Relaxed structures: R-3c LaAlO3(01-12) on I-42m Cu2CdSnS4(001)

1 cell of LaAlO3(01-12) on 1 of Cu2CdSnS4(001), with [2-1-10] along [100]; the film is strained by +4.1% and +3.9% in the plane and −2.5% along its normal. The learned potential PET-MAD placed the film on the substrate, for up to three pairs of terminations. DFT then relaxed up to 6 Å on each side of the interface, with the rest of the substrate held and the rest of the film rigid, and the same atoms of each slab alone.

The strained slab of R-3c LaAlO3(01-12) alone (10 Al, 10 La and 30 O atoms), relaxed in r2SCAN+rVV10:
50
Lattice="5.559 0 0 0 5.559 0 0 0 32" pbc="T T F"
O 4.877 0.684 6.784
La 2.764 0.677 7.058
O 1.201 4.86 8.431
Al 5.423 0.663 8.494
O 1.18 2.051 8.469
O 3.712 2.097 8.791
Al 2.381 3.456 8.82
O 3.733 4.792 8.764
La 5.174 3.461 10.345
O 5.44 0.628 10.385
La 2.434 0.681 10.524
O 2.134 3.477 10.555
O 3.882 2.113 12.119
O 3.755 4.895 12.176
Al 5.212 0.663 12.293
Al 2.395 3.447 12.339
O 1.093 1.984 12.438
O 0.95 4.768 12.48
La 2.429 0.668 14.155
O 4.972 0.7 14.157
O 2.628 3.405 14.155
La 5.175 3.436 14.155
O 1.097 4.899 15.834
O 0.95 2.119 15.876
Al 5.192 0.657 15.998
Al 2.412 3.437 15.998
O 3.872 4.752 16.123
O 3.73 1.978 16.164
La 2.396 0.646 17.839
O 5.408 0.615 17.839
La 5.209 3.437 17.839
O 2.193 3.468 17.841
O 3.876 2.109 19.519
O 3.73 4.888 19.56
Al 5.191 0.647 19.682
Al 2.412 3.426 19.682
O 1.093 1.962 19.807
O 0.95 4.747 19.848
O 2.686 3.399 21.445
La 2.408 0.624 21.464
O 4.966 0.681 21.605
La 5.213 3.399 21.655
O 1.111 2.081 23.248
Al 2.455 3.413 23.179
O 1.132 4.776 23.22
Al 4.928 0.641 23.493
O 3.634 2.004 23.542
O 3.661 4.813 23.512
La 2.002 0.635 24.938
O 5.472 0.625 25.204
